Relaxed point defects in InScS3 (I41/amd)

Each is one defect in a periodic cell, named by the atoms that it adds and removes. Nearby atoms may have rearranged, and its site needn't be the most stable one. Unless it was free, the lattice is the bulk crystal's, which may come from another functional.

One S vacancy (In16S47Sc16, charge +2), loosely relaxed in r2SCAN:
79
Lattice="-7.6358 -7.6358 0 7.6358 -7.6358 0 -3.8179 -3.8179 16.0681" pbc="T T T"
S 1.865 -13.379 0.041
In 0.016 -11.457 -0.001
In -0.012 -7.652 0.039
In -7.623 -7.641 0.014
S -1.843 -13.381 0.06
S -1.816 -5.685 0.091
S 1.795 -5.687 0.111
In -3.823 -9.592 1.448
In 3.828 -9.593 1.448
S 0.003 -15.167 2.572
S 0.003 -11.614 2.558
S -0.007 -7.535 2.578
Sc -1.764 -13.389 2.67
Sc 1.766 -13.387 2.658
S -3.817 -11.653 2.783
S -3.818 -7.519 2.795
S 3.825 -7.523 2.8
Sc -1.803 -5.795 2.753
Sc 1.8 -5.806 2.763
S -3.823 -4.015 2.783
S 0.004 -3.97 2.798
S -2.079 -13.424 5.275
Sc -3.796 -11.423 5.346
Sc 3.793 -11.426 5.344
S -5.557 -5.788 5.268
S -2.044 -5.702 5.286
S 2.04 -5.699 5.289
In -0.009 -3.671 5.311
Sc -3.694 -7.681 5.366
Sc 3.69 -7.678 5.372
S -5.628 -9.622 5.487
S 5.621 -9.617 5.489
S -2.037 -9.58 5.56
S 2.036 -9.581 5.562
In 0.003 -13.415 6.589
S 0 -3.787 7.932
S -3.921 -11.527 7.994
S -3.827 -7.787 7.978
S 3.824 -7.792 7.983
S -3.717 -3.889 7.993
S -0.005 -11.425 8.078
In -2.083 -9.822 8.05
In 2.076 -9.824 8.054
In -9.49 -9.591 8.103
In -5.783 -9.59 8.097
S -7.636 -7.708 8.116
In -3.817 -13.496 9.524
In -3.817 -5.856 9.523
S -1.754 -9.476 10.496
S 1.745 -9.483 10.5
Sc -7.626 -11.308 10.649
S -9.405 -9.563 10.638
S -5.851 -9.561 10.633
Sc -0.012 -11.32 10.71
Sc -7.628 -7.781 10.747
S -5.935 -13.409 10.795
S -1.731 -13.353 10.819
S 1.723 -13.337 10.804
S -1.687 -5.761 10.775
Sc 0.001 -7.756 10.935
S 0.015 -15.077 13.315
S -7.62 -11.601 13.255
S -0.012 -11.575 13.278
Sc -2.047 -13.35 13.416
Sc -5.566 -13.322 13.415
S -3.812 -7.473 13.369
S -0.007 -7.462 13.388
Sc -5.591 -5.693 13.391
Sc -2.049 -5.664 13.39
S -3.818 -15.119 13.509
S -3.808 -11.557 13.542
S -3.82 -3.926 13.515
In -7.605 -9.537 14.615
In -0.032 -9.563 14.701
In -3.828 -7.661 15.872
S -5.674 -13.368 16.024
S -1.958 -13.355 16.029
S -5.626 -5.761 16.03
S -2.003 -5.771 16.025

One S vacancy (In16S47Sc16, charge -2), loosely relaxed in r2SCAN:
79
Lattice="-7.6358 -7.6358 0 7.6358 -7.6358 0 -3.8179 -3.8179 16.0681" pbc="T T T"
S -1.848 -13.351 0.027
S 1.855 -13.347 0.026
In -0.01 -7.61 0.011
In 0.009 -3.806 0.015
S -1.855 -5.708 0.057
S 1.856 -5.715 0.056
In -3.814 -9.512 1.436
In 3.814 -9.523 1.441
S 0.004 -15.118 2.53
S -0.003 -11.58 2.53
S -0.003 -7.47 2.549
S 0.012 -3.912 2.543
Sc -1.785 -13.357 2.667
Sc 1.784 -13.345 2.675
Sc -1.783 -5.68 2.746
Sc 1.796 -5.698 2.73
S -3.793 -11.582 2.757
S 3.827 -7.455 2.752
S -3.816 -7.448 2.756
S -3.838 -3.95 2.765
S -2.052 -13.355 5.234
S -5.57 -5.722 5.239
S -2.131 -5.668 5.23
S 2.133 -5.667 5.216
Sc -3.814 -11.309 5.37
Sc 3.817 -11.289 5.385
S 2.013 -9.499 5.447
Sc -3.76 -7.723 5.369
Sc 3.763 -7.713 5.369
S -5.549 -9.511 5.472
S -1.992 -9.51 5.471
S 5.56 -9.501 5.475
In 0.005 -13.452 6.569
In 0.009 -6.298 6.854
S -3.714 -11.317 7.994
S 3.678 -11.3 8.005
In -5.728 -9.615 8.03
In -1.629 -9.46 8.007
In 1.579 -9.38 8.007
S -3.748 -7.692 7.98
S 3.754 -7.679 7.979
In -1.932 -1.976 8.03
S -7.65 -11.375 8.06
S -7.634 -7.755 8.085
S -0.01 -11.618 8.175
In -3.817 -13.33 9.418
In -3.812 -5.687 9.405
Sc -7.641 -11.306 10.594
S -1.736 -9.585 10.613
S -9.428 -9.541 10.615
S -5.849 -9.545 10.614
Sc 0.018 -11.401 10.72
S 1.74 -9.594 10.668
Sc -7.637 -7.801 10.695
S -5.919 -13.404 10.751
S -1.771 -13.401 10.834
S 1.775 -13.412 10.829
Sc 0.012 -7.895 10.762
S -1.719 -5.773 10.752
S -7.634 -11.614 13.249
S 0 -15.108 13.293
S -0.001 -11.643 13.323
S -0.002 -7.458 13.298
Sc -2.044 -13.354 13.391
Sc -5.594 -13.34 13.35
Sc -5.588 -5.742 13.391
Sc -2.035 -5.709 13.353
S -3.829 -15.123 13.506
S -3.818 -11.574 13.506
S -3.8 -7.496 13.525
S -3.821 -3.951 13.489
In -7.614 -9.561 14.602
In -0.015 -9.545 14.617
In -3.806 -19.072 16.048
S -5.673 -13.344 15.982
S -1.977 -13.35 16.009
S -5.662 -5.71 16.01
S -1.957 -5.702 15.987
In -3.823 -15.25 16.057

One S vacancy (In16S47Sc16, charge +1, atomic moments summing to 0.7 μB), relaxed in r2SCAN:
79
Lattice="-7.6358 -7.6358 0 7.6358 -7.6358 0 -3.8179 -3.8179 16.0681" pbc="T T T"
S 1.855 -13.375 0.041
In -7.619 -7.644 0.015
In -0.014 -7.638 0.023
S -1.83 -13.378 0.058
S -1.845 -5.716 0.064
S 1.824 -5.718 0.082
In -3.81 -9.579 1.442
In 3.816 -9.581 1.442
S 0.005 -15.168 2.575
S 0.003 -11.619 2.56
S -0.005 -7.542 2.561
S 0.003 -3.979 2.62
Sc -1.764 -13.392 2.675
Sc 1.768 -13.388 2.666
Sc -1.807 -5.797 2.724
Sc 1.806 -5.802 2.733
S -3.803 -11.644 2.769
S -3.821 -7.516 2.789
S 3.826 -7.518 2.792
S -3.832 -4.006 2.77
S -2.082 -5.699 5.239
S 2.075 -5.694 5.245
S -2.077 -13.421 5.272
Sc -3.796 -11.411 5.336
Sc 3.794 -11.413 5.336
S -5.562 -5.779 5.268
In -0.012 -3.696 5.289
Sc -3.703 -7.699 5.37
Sc 3.69 -7.7 5.372
S -5.565 -9.58 5.514
S 5.557 -9.574 5.52
S -2.002 -9.577 5.558
S 1.995 -9.583 5.558
In 0.001 -13.424 6.578
S -3.924 -11.525 7.996
S -7.639 -11.396 8.046
In -2.076 -9.826 8.036
In 2.07 -9.82 8.039
S -3.822 -7.786 7.992
S 3.821 -7.786 7.995
S -3.719 -3.886 7.996
S -0.002 -11.443 8.085
In -9.489 -9.589 8.126
In -5.785 -9.59 8.12
S -7.636 -7.7 8.127
In -3.826 -13.492 9.525
In -3.808 -5.856 9.524
S -1.745 -9.477 10.486
S 1.743 -9.478 10.489
Sc -7.627 -11.278 10.654
Sc -0.004 -11.324 10.705
S -9.417 -9.533 10.671
S -5.844 -9.531 10.667
S -5.936 -13.402 10.806
S -1.734 -13.345 10.817
S 1.734 -13.34 10.813
Sc -7.631 -7.771 10.754
S -1.692 -5.761 10.796
Sc 0 -7.749 10.931
S 0.004 -15.083 13.325
S -7.63 -11.628 13.271
S -0.001 -11.597 13.264
Sc -2.049 -13.357 13.41
Sc -5.568 -13.33 13.414
S 0.004 -7.483 13.384
Sc -5.585 -5.719 13.403
Sc -2.052 -5.689 13.408
S -3.818 -15.125 13.5
S -3.81 -11.57 13.522
S -3.812 -7.486 13.458
S -3.819 -3.941 13.513
In -7.62 -9.56 14.608
In -0.012 -9.593 14.693
S -5.662 -13.377 16.02
S -1.968 -13.357 16.019
In -3.83 -7.65 16.002
S -5.651 -5.735 16.026
S -1.979 -5.747 16.025
In -3.8 -15.275 16.066

One Sc vacancy (In16S48Sc15, charge -3), relaxed in r2SCAN:
79
Lattice="-7.6358 -7.6358 0 7.6358 -7.6358 0 -3.8179 -3.8179 16.0681" pbc="T T T"
S -1.863 -13.379 0.042
S 1.861 -13.362 0.046
S -1.858 -5.725 0.052
S 1.86 -5.74 0.051
In -3.817 -9.538 1.42
In 3.819 -9.533 1.443
S 0.002 -15.135 2.546
S -0.001 -11.597 2.538
S -0.001 -3.955 2.537
S 0.005 -7.492 2.556
Sc -1.776 -13.373 2.662
Sc 1.778 -13.366 2.669
Sc -1.778 -5.73 2.676
Sc 1.78 -5.718 2.678
S -3.805 -11.612 2.763
S -3.815 -7.471 2.778
S 3.815 -7.469 2.788
S -3.822 -3.978 2.771
S -2.07 -13.354 5.226
S -5.564 -5.718 5.23
S -2.076 -5.704 5.234
S 2.082 -5.698 5.236
Sc -3.79 -11.277 5.368
Sc 3.798 -11.281 5.371
S -5.574 -9.521 5.439
S 5.579 -9.52 5.441
Sc -3.801 -7.756 5.41
Sc 3.805 -7.755 5.418
S -2.039 -9.499 5.545
S 2.046 -9.503 5.544
In -0.002 -13.352 6.603
In 0 -5.852 6.612
S -3.82 -11.394 7.919
S 3.829 -11.396 7.922
S -3.765 -15.26 8.001
S -7.632 -11.395 8.005
S 0.004 -11.396 8.031
In -5.695 -9.562 8.027
In 5.705 -9.562 8.028
S -7.632 -7.725 8.047
S -3.863 -7.62 7.996
In -1.872 -9.423 8.172
In 1.883 -9.431 8.175
S 0.006 -7.646 8.217
In -3.801 -13.255 9.553
In -3.825 -5.621 9.555
Sc -7.632 -11.414 10.64
S -1.936 -9.774 10.584
S 1.935 -9.763 10.59
S -9.396 -9.585 10.571
S -5.87 -9.582 10.571
Sc 0.004 -11.224 10.665
Sc -7.634 -7.833 10.686
S -1.693 -13.428 10.818
S 1.7 -13.433 10.817
S -5.862 -13.332 10.801
S -1.763 -5.699 10.799
S 0 -15.119 13.29
Sc -5.641 -13.433 13.301
S -7.639 -11.624 13.264
S 0.001 -11.626 13.309
Sc -1.998 -5.8 13.299
Sc -2.043 -13.345 13.363
S -0.001 -7.424 13.353
Sc -5.593 -5.719 13.359
S -3.799 -15.154 13.515
S -3.834 -11.614 13.528
S -3.839 -7.525 13.516
S -3.804 -3.98 13.521
In -0.007 -9.497 14.544
In -7.632 -9.565 14.59
In -3.841 -15.278 16.044
S -1.966 -13.373 16.024
S -5.655 -13.344 16.013
In 3.812 -11.457 16.045
In -3.794 -7.639 16.045
S -5.67 -5.738 16.022
S -1.976 -5.706 16.009
In -3.812 -11.456 16.055

One Sc vacancy (In16S48Sc15, charge -2, atomic moments summing to 0.6 μB), relaxed in r2SCAN:
79
Lattice="-7.6358 -7.6358 0 7.6358 -7.6358 0 -3.8179 -3.8179 16.0681" pbc="T T T"
S -1.861 -13.39 0.045
S 1.859 -13.359 0.048
S -1.854 -5.72 0.055
S 1.861 -5.747 0.055
In -3.813 -9.543 1.422
In 3.819 -9.542 1.445
S -0.004 -11.599 2.549
S 0.004 -3.952 2.55
S 0.005 -15.134 2.558
S 0.004 -7.486 2.57
Sc -1.775 -13.374 2.661
Sc 1.776 -13.363 2.666
Sc -1.775 -5.724 2.674
Sc 1.78 -5.716 2.676
S -3.804 -11.61 2.776
S -3.814 -7.469 2.773
S 3.815 -7.472 2.786
S -3.823 -3.975 2.788
S -2.08 -13.361 5.239
S -5.554 -5.728 5.24
S -2.098 -5.695 5.245
S 2.105 -5.69 5.247
Sc -3.782 -11.279 5.372
Sc 3.787 -11.287 5.382
Sc -3.799 -7.762 5.381
Sc 3.807 -7.76 5.392
S -5.571 -9.532 5.457
S -2.023 -9.508 5.491
S 2.031 -9.51 5.496
S 5.573 -9.534 5.462
In 0.001 -13.375 6.577
In 0.002 -5.816 6.565
S -7.634 -11.394 8.015
S 0.002 -11.421 8.035
S -3.753 -11.349 7.982
S 3.756 -11.35 7.988
In -5.707 -9.565 8.028
S -3.829 -7.654 7.993
S 3.835 -7.656 7.999
In -1.926 -1.93 8.032
In -1.834 -9.428 8.082
In 1.837 -9.428 8.084
S -7.634 -7.721 8.058
S 0.002 -7.622 8.158
In -3.854 -13.299 9.522
In -3.775 -5.665 9.525
S -9.404 -9.578 10.573
S -5.863 -9.573 10.571
S -1.591 -9.567 10.584
S 1.597 -9.571 10.586
Sc -7.631 -11.414 10.658
Sc 0 -11.421 10.666
Sc -7.636 -7.83 10.693
S -1.743 -13.423 10.814
S 1.745 -13.427 10.813
S -5.88 -13.334 10.806
S -1.747 -5.7 10.806
S -0.001 -15.122 13.285
Sc -5.639 -13.435 13.315
S -7.638 -11.627 13.269
S 0 -11.645 13.303
Sc -1.997 -5.803 13.315
Sc -2.054 -13.361 13.392
S 0.002 -7.427 13.365
Sc -5.582 -5.735 13.389
S -3.803 -15.165 13.517
S -3.829 -11.618 13.526
S -3.833 -7.535 13.518
S -3.806 -3.988 13.519
In -7.631 -9.568 14.596
In -0.005 -9.505 14.551
S -1.972 -13.375 16.031
S -5.65 -13.343 16.015
S -5.665 -5.742 16.028
S -1.974 -5.706 16.014
In -3.848 -15.281 16.054
In -3.816 -11.453 16.065
In -3.784 -7.64 16.056
In -3.816 -3.821 16.055

One In vacancy (In15S48Sc16, charge -3), loosely relaxed in r2SCAN:
79
Lattice="-7.6358 -7.6358 0 7.6358 -7.6358 0 -3.8179 -3.8179 16.0681" pbc="T T T"
In -0.007 -15.249 0.029
In 0.012 -11.475 0.031
S -1.852 -5.731 0.029
S 1.856 -5.723 0.028
S -1.867 -13.359 0.083
S 1.871 -13.366 0.08
In -3.814 -9.545 1.443
In 3.824 -9.544 1.451
S 0.006 -7.495 2.535
S -0.002 -3.96 2.535
S 0 -15.147 2.551
S 0.007 -11.579 2.552
Sc -1.783 -5.733 2.686
Sc 1.786 -5.721 2.687
Sc -1.783 -13.361 2.818
Sc 1.789 -13.366 2.814
S -3.824 -11.611 2.758
S -3.805 -7.479 2.757
S 3.811 -7.473 2.758
S -3.804 -3.98 2.757
S -2.062 -5.731 5.241
S 2.065 -5.723 5.24
S -2.133 -13.364 5.255
S -5.499 -5.726 5.251
Sc -3.722 -11.359 5.375
Sc 3.73 -11.361 5.374
Sc -3.91 -7.731 5.374
Sc 3.91 -7.728 5.376
S -5.574 -9.595 5.466
S 5.578 -9.59 5.464
S -2.058 -9.496 5.466
S 2.062 -9.5 5.465
In 0.001 -5.732 6.57
In -1.829 -17.083 8.015
S -3.869 -11.367 8.006
S 3.871 -11.362 8.004
In -1.831 -9.649 8.016
In 1.831 -9.648 8.016
In -5.802 -9.446 8.016
S -3.766 -7.725 8.003
S 3.768 -7.729 8.007
S -7.634 -11.421 8.099
S 0 -11.409 8.058
S -7.634 -7.688 8.062
S 0.001 -7.676 8.101
In -3.788 -13.366 9.439
In -3.838 -5.726 9.436
Sc 0.005 -11.277 10.563
S -9.41 -9.572 10.626
S -5.86 -9.575 10.627
S -1.771 -9.521 10.626
S 1.782 -9.52 10.629
Sc -7.633 -7.816 10.565
Sc -7.638 -11.319 10.695
Sc 0.008 -7.776 10.699
S -5.877 -13.365 10.823
S -1.737 -13.364 10.811
S 1.746 -13.364 10.809
S -1.752 -5.73 10.823
S 0.004 -15.101 13.262
S -7.633 -11.63 13.306
S 0.002 -11.627 13.261
S -0.001 -7.461 13.307
Sc -5.585 -13.374 13.386
Sc -2.021 -13.369 13.37
Sc -5.607 -5.723 13.367
Sc -2.047 -5.716 13.388
S -3.81 -15.139 13.536
S -3.812 -11.599 13.506
S -3.819 -7.494 13.505
S -3.822 -3.95 13.535
In 0.03 -9.569 14.601
In -7.66 -9.523 14.601
S -5.658 -13.361 16.014
S -1.957 -13.361 16.007
S -5.671 -5.729 16.004
S -1.971 -5.729 16.014
In -3.807 -11.453 16.057
In -3.824 -7.638 16.056

One In vacancy (In15S48Sc16, charge -2, atomic moments summing to 0.6 μB), loosely relaxed in r2SCAN:
79
Lattice="-7.6358 -7.6358 0 7.6358 -7.6358 0 -3.8179 -3.8179 16.0681" pbc="T T T"
In -0.007 -15.256 0.024
In 0.011 -11.473 0.026
S -1.851 -5.732 0.026
S 1.853 -5.725 0.027
S -1.865 -13.363 0.081
S 1.867 -13.366 0.078
In -3.816 -9.543 1.437
In 3.822 -9.544 1.443
S 0.005 -7.499 2.534
S -0.003 -3.957 2.534
S -0.001 -15.147 2.558
S 0.004 -11.582 2.558
Sc -1.776 -5.734 2.666
Sc 1.777 -5.721 2.669
Sc -1.788 -13.364 2.785
Sc 1.789 -13.365 2.784
S -3.826 -11.616 2.758
S -3.806 -7.474 2.759
S 3.809 -7.47 2.759
S -3.806 -3.984 2.757
S -2.043 -5.726 5.238
S 2.045 -5.728 5.239
S -2.109 -13.36 5.259
S -5.524 -5.73 5.257
Sc -3.742 -11.422 5.361
Sc 3.737 -11.423 5.36
Sc -3.889 -7.668 5.364
Sc 3.901 -7.664 5.362
S -5.527 -9.565 5.483
S 5.528 -9.569 5.483
S -2.104 -9.525 5.484
S 2.11 -9.519 5.483
In -0.001 -5.732 6.608
S -3.872 -11.375 7.987
S 3.879 -11.37 7.985
In -5.793 -9.434 8.05
S -3.756 -7.716 7.987
S 3.764 -7.72 7.987
In -1.832 -17.07 8.052
S -7.632 -11.403 8.094
S 0.005 -11.409 8.053
In -1.834 -9.662 8.051
In 1.841 -9.655 8.054
S -7.631 -7.685 8.054
S 0.002 -7.693 8.098
In -3.797 -13.365 9.449
In -3.827 -5.724 9.446
Sc 0.005 -11.287 10.572
S -9.415 -9.568 10.637
S -5.853 -9.57 10.634
S -1.775 -9.526 10.634
S 1.788 -9.526 10.639
Sc -7.632 -7.806 10.573
Sc -7.636 -11.318 10.7
Sc 0.007 -7.777 10.705
S -5.885 -13.365 10.817
S -1.739 -13.364 10.803
S 1.75 -13.363 10.8
S -1.744 -5.728 10.819
S 0.005 -15.098 13.257
S -7.632 -11.628 13.303
S 0.001 -11.628 13.259
S -0.003 -7.462 13.305
Sc -5.586 -13.377 13.387
Sc -2.022 -13.371 13.369
Sc -5.605 -5.721 13.366
Sc -2.048 -5.714 13.389
S -3.811 -15.142 13.534
S -3.813 -11.601 13.499
S -3.818 -7.492 13.499
S -3.822 -3.946 13.532
In 0.027 -9.57 14.597
In -7.66 -9.52 14.595
S -5.659 -13.364 16.015
S -1.959 -13.364 16.008
In -3.809 -11.456 16.048
In -3.825 -7.638 16.047
S -5.67 -5.727 16.006
S -1.973 -5.728 16.017

One interstitial S atom (In16S49Sc16, charge -2), loosely relaxed in r2SCAN:
81
Lattice="-7.6358 -7.6358 0 7.6358 -7.6358 0 -3.8179 -3.8179 16.0681" pbc="T T T"
S -1.787 -13.309 0.021
In 7.591 -7.654 0.032
S -1.785 -5.783 0.016
In -0.037 -3.803 0.029
S -1.906 -1.917 0.001
In -3.779 -9.546 1.429
In 3.748 -9.547 1.589
S 0.113 -11.575 2.459
S 0.109 -7.521 2.458
S 0.043 -15.129 2.557
Sc 1.871 -13.389 2.6
S 3.992 -7.162 2.593
Sc 1.868 -5.708 2.605
S -3.645 -4.295 2.594
S 0.051 -3.961 2.555
Sc -1.681 -13.28 2.719
Sc -1.678 -5.808 2.713
S -3.763 -11.565 2.789
S -3.754 -7.529 2.789
S 2.469 -9.547 3.687
Sc 3.623 -11.205 5.164
Sc 3.62 -7.885 5.162
S -5.579 -5.735 5.214
S 2.056 -5.718 5.215
S -2.09 -13.368 5.272
S -2.084 -5.721 5.27
Sc -3.798 -11.32 5.367
Sc -3.793 -7.765 5.369
S -5.569 -9.542 5.473
S -2.02 -9.544 5.481
S 5.53 -9.544 5.469
S 1.87 -9.543 6.076
In -0.009 -13.332 6.584
In -0.007 -5.764 6.586
S -3.768 -15.273 7.962
S -3.793 -11.365 8.001
In -5.71 -9.548 8.027
In -1.825 -9.546 8.027
S -3.793 -7.726 8.003
S -3.776 -3.822 7.971
In -1.904 -1.917 7.961
S -7.607 -11.402 8.071
S -7.601 -7.697 8.067
S -0.038 -11.458 8.198
S -0.047 -7.631 8.208
In 2.096 -9.538 8.467
In -3.786 -13.362 9.467
In -3.786 -5.734 9.479
S -9.397 -9.543 10.54
S -5.849 -9.555 10.6
S -1.777 -9.549 10.617
Sc -7.632 -11.314 10.685
Sc -0.035 -11.336 10.746
Sc -7.611 -7.783 10.68
S -5.893 -13.363 10.792
S -1.717 -13.387 10.821
S 1.758 -13.364 10.829
Sc -0.048 -7.751 10.76
S 1.765 -9.54 10.877
S -1.744 -5.709 10.875
S 0.009 -15.125 13.266
S -7.63 -11.615 13.272
S -0.01 -11.64 13.321
S -0.01 -7.442 13.332
S -3.829 -15.144 13.443
Sc -5.587 -13.359 13.374
Sc -2.053 -13.378 13.371
S -3.812 -11.591 13.438
Sc -5.604 -5.741 13.428
Sc -2.053 -5.71 13.443
S -3.823 -7.489 13.529
S -3.842 -3.962 13.537
In -7.577 -9.548 14.622
In 0.054 -9.545 14.627
S -1.933 -13.374 15.922
In -3.754 -15.263 15.998
S -5.639 -13.358 15.979
In -3.75 -11.47 15.997
S -9.591 -9.59 16.04
S -1.959 -9.506 16.043
S -1.969 -5.721 16.039

One interstitial S atom (In16S49Sc16, charge -1, atomic moments summing to 0.7 μB), loosely relaxed in r2SCAN:
81
Lattice="-7.6358 -7.6358 0 7.6358 -7.6358 0 -3.8179 -3.8179 16.0681" pbc="T T T"
S -1.796 -13.324 0.023
In 7.613 -7.646 0.014
S -1.791 -5.766 0.017
In -0.01 -3.81 0.007
In -3.784 -9.545 1.433
In 3.787 -9.546 1.522
S 0.096 -11.586 2.487
S 0.094 -7.508 2.482
S 0.055 -3.954 2.548
S 0.05 -15.134 2.551
Sc 1.855 -13.387 2.6
S 3.98 -7.263 2.607
Sc 1.85 -5.707 2.604
S -3.656 -4.193 2.606
Sc -1.687 -13.311 2.7
Sc -1.682 -5.778 2.695
S -3.763 -11.589 2.782
S -3.753 -7.504 2.783
S 2.396 -9.549 3.855
Sc 3.672 -11.236 5.198
Sc 3.673 -7.86 5.198
S -5.57 -5.722 5.211
S 2.066 -5.735 5.212
S -2.085 -13.375 5.269
S -2.08 -5.716 5.267
Sc -3.797 -11.322 5.363
Sc -3.792 -7.766 5.365
S -5.567 -9.543 5.476
S -2.018 -9.546 5.486
S 5.539 -9.547 5.47
S 1.834 -9.545 5.948
In 0.002 -13.321 6.586
In 0.004 -5.772 6.587
S -3.785 -11.384 7.992
S 3.822 -11.414 7.969
In -5.7 -9.548 8.027
In -1.838 -9.544 8.033
S -3.786 -7.705 7.994
S 3.825 -7.68 7.967
In -1.887 -1.914 7.969
S -7.609 -11.41 8.065
S -7.606 -7.687 8.063
S 0.019 -11.41 8.182
S 0.015 -7.68 8.188
In 2.073 -9.544 8.499
In -3.807 -13.372 9.471
In -3.808 -5.719 9.477
S -9.401 -9.543 10.536
S -5.849 -9.554 10.586
S -1.787 -9.547 10.612
Sc -7.633 -11.314 10.682
Sc -7.615 -7.782 10.679
S -5.902 -13.371 10.795
S -1.729 -13.388 10.813
S 1.743 -13.356 10.817
Sc -0.047 -11.334 10.765
Sc -0.057 -7.752 10.77
S -1.747 -5.706 10.842
S 1.749 -9.541 10.917
S 0.012 -15.12 13.264
S -7.626 -11.615 13.265
S -0.013 -11.648 13.33
S -0.012 -7.438 13.333
Sc -5.585 -13.359 13.38
Sc -2.049 -13.384 13.381
Sc -5.592 -5.74 13.408
Sc -2.049 -5.706 13.421
S -3.826 -15.143 13.461
S -3.807 -11.597 13.451
S -3.811 -7.489 13.51
S -3.832 -3.957 13.521
In -7.582 -9.549 14.609
In 0.049 -9.544 14.617
S -1.947 -17.211 16.049
In -3.773 -15.273 16.014
S -5.638 -13.359 15.993
S -1.947 -13.375 15.965
In -3.768 -11.46 16.006
S -5.684 -5.736 16.039
S -1.962 -5.718 16.028
S -1.952 -9.521 16.053

One interstitial Sc atom (In16S48Sc17, charge +3), relaxed in r2SCAN:
81
Lattice="-7.6358 -7.6358 0 7.6358 -7.6358 0 -3.8179 -3.8179 16.0681" pbc="T T T"
S -1.814 -13.377 0.064
S 1.855 -13.378 0.065
S -1.816 -5.663 0.065
S 1.853 -5.662 0.062
In -3.782 -9.521 1.386
In 3.821 -9.52 1.388
S 0.022 -7.445 2.548
S 0.023 -15.135 2.597
S 0.024 -11.596 2.551
S 0.025 -3.903 2.599
Sc -1.805 -13.27 2.671
Sc 1.85 -13.269 2.672
Sc -1.8 -5.768 2.673
Sc 1.849 -5.77 2.669
S -3.82 -11.586 2.777
S -3.815 -7.454 2.774
S 3.865 -7.455 2.774
S -3.771 -3.95 2.776
Sc -7.607 -9.518 4.016
S -2.047 -13.363 5.261
S -5.54 -5.727 5.261
S -2.045 -5.676 5.263
S 2.097 -5.674 5.259
Sc -3.72 -11.341 5.367
Sc 3.772 -11.343 5.366
S -5.588 -9.517 5.439
S 5.644 -9.518 5.439
Sc -3.719 -7.695 5.364
Sc 3.77 -7.694 5.365
S -2.044 -9.518 5.485
S 2.099 -9.52 5.489
In 0.023 -13.319 6.641
In 0.027 -5.72 6.642
S -3.822 -11.357 7.97
S 3.885 -11.356 7.969
S -3.822 -7.681 7.966
S 3.883 -7.685 7.969
S -7.599 -11.328 8.081
S 0.028 -11.348 8.08
In -1.888 -9.519 8.064
In 1.955 -9.521 8.072
S -7.606 -7.713 8.08
S 0.034 -7.694 8.078
In -9.521 -9.522 8.202
In -5.678 -9.516 8.212
In -3.792 -13.339 9.509
In -3.791 -5.702 9.508
S -1.763 -9.52 10.596
S 1.818 -9.521 10.602
Sc -7.602 -11.287 10.746
Sc 0.023 -11.276 10.717
S -9.393 -9.526 10.705
S -5.823 -9.516 10.711
Sc -7.617 -7.755 10.745
Sc 0.03 -7.765 10.716
S -5.881 -13.342 10.802
S -1.701 -13.334 10.8
S 1.739 -13.339 10.777
S -1.687 -5.703 10.778
S 0.019 -15.062 13.317
S -7.611 -11.612 13.319
S 0.017 -11.599 13.301
S 0.025 -7.437 13.299
Sc -5.573 -5.694 13.349
Sc -5.557 -13.345 13.389
Sc -2.034 -13.332 13.387
S -3.801 -7.478 13.385
Sc -2.02 -5.702 13.352
S -3.794 -3.92 13.389
S -3.793 -15.126 13.507
S -3.798 -11.552 13.504
In -7.619 -9.518 14.6
In 0.02 -9.518 14.6
In 3.837 -11.418 15.889
In -3.801 -7.625 15.882
In -3.794 -15.26 16.039
S -5.619 -13.34 16.028
S -1.973 -13.335 16.027
In -3.798 -11.414 16.035
S -5.603 -5.702 16.019
S -1.993 -5.704 16.02

One interstitial Sc atom (In16S48Sc17, charge +2, atomic moments summing to 0.6 μB), relaxed in r2SCAN:
81
Lattice="-7.6358 -7.6358 0 7.6358 -7.6358 0 -3.8179 -3.8179 16.0681" pbc="T T T"
S -1.811 -13.381 0.062
S 1.854 -13.382 0.065
S -1.813 -5.661 0.063
S 1.854 -5.66 0.06
In -3.783 -9.521 1.392
In 3.828 -9.519 1.395
S 0.025 -11.597 2.549
S 0.023 -7.443 2.548
S 0.024 -15.141 2.589
S 0.026 -3.897 2.59
Sc -1.822 -13.277 2.681
Sc 1.871 -13.275 2.684
Sc -1.819 -5.762 2.683
Sc 1.871 -5.764 2.678
S -3.815 -11.592 2.78
S -3.811 -7.447 2.777
S 3.863 -7.448 2.779
S -3.773 -3.956 2.78
Sc -7.607 -9.518 4.013
S -2.04 -13.359 5.265
S -5.54 -5.721 5.267
S -2.037 -5.678 5.266
S 2.094 -5.679 5.262
Sc -3.727 -11.359 5.354
Sc 3.782 -11.357 5.353
S -5.591 -9.517 5.438
S 5.649 -9.517 5.436
Sc -3.723 -7.678 5.351
Sc 3.779 -7.679 5.352
S -2.05 -9.518 5.48
S 2.105 -9.52 5.484
In 0.026 -13.324 6.65
In 0.031 -5.715 6.65
S -3.828 -11.353 7.971
S 3.881 -11.357 7.97
S -3.827 -7.683 7.967
S 3.88 -7.683 7.97
S -7.607 -11.317 8.102
S 0.021 -11.34 8.092
In -1.891 -9.516 8.055
In 1.948 -9.522 8.059
S -7.615 -7.724 8.1
S 0.028 -7.7 8.09
In -1.896 -17.158 8.206
In -5.686 -9.515 8.209
In -3.795 -13.337 9.501
In -3.795 -5.703 9.501
S -1.766 -9.519 10.602
S 1.816 -9.521 10.603
Sc 0.02 -11.273 10.718
S -9.397 -9.529 10.718
S -5.828 -9.515 10.718
Sc -7.621 -7.757 10.75
Sc 0.029 -7.767 10.716
S -5.881 -13.343 10.804
S -1.707 -13.333 10.802
S 1.735 -13.338 10.772
Sc -7.604 -11.287 10.752
S -1.69 -5.704 10.775
S 0.021 -15.062 13.318
S -7.608 -11.612 13.321
S 0.02 -11.598 13.298
S 0.03 -7.439 13.297
Sc -5.566 -5.696 13.344
Sc -5.551 -13.344 13.393
Sc -2.032 -13.331 13.393
S -3.796 -7.483 13.375
Sc -2.017 -5.705 13.352
S -3.79 -3.92 13.377
S -3.789 -15.127 13.505
S -3.795 -11.549 13.503
In -7.618 -9.519 14.609
In 0.022 -9.518 14.608
In 3.838 -11.423 15.886
In -3.8 -7.623 15.883
In -3.791 -15.254 16.05
S -5.617 -13.341 16.01
S -1.972 -13.335 16.01
In -3.798 -11.421 16.048
S -5.595 -5.702 15.989
S -1.998 -5.706 15.991
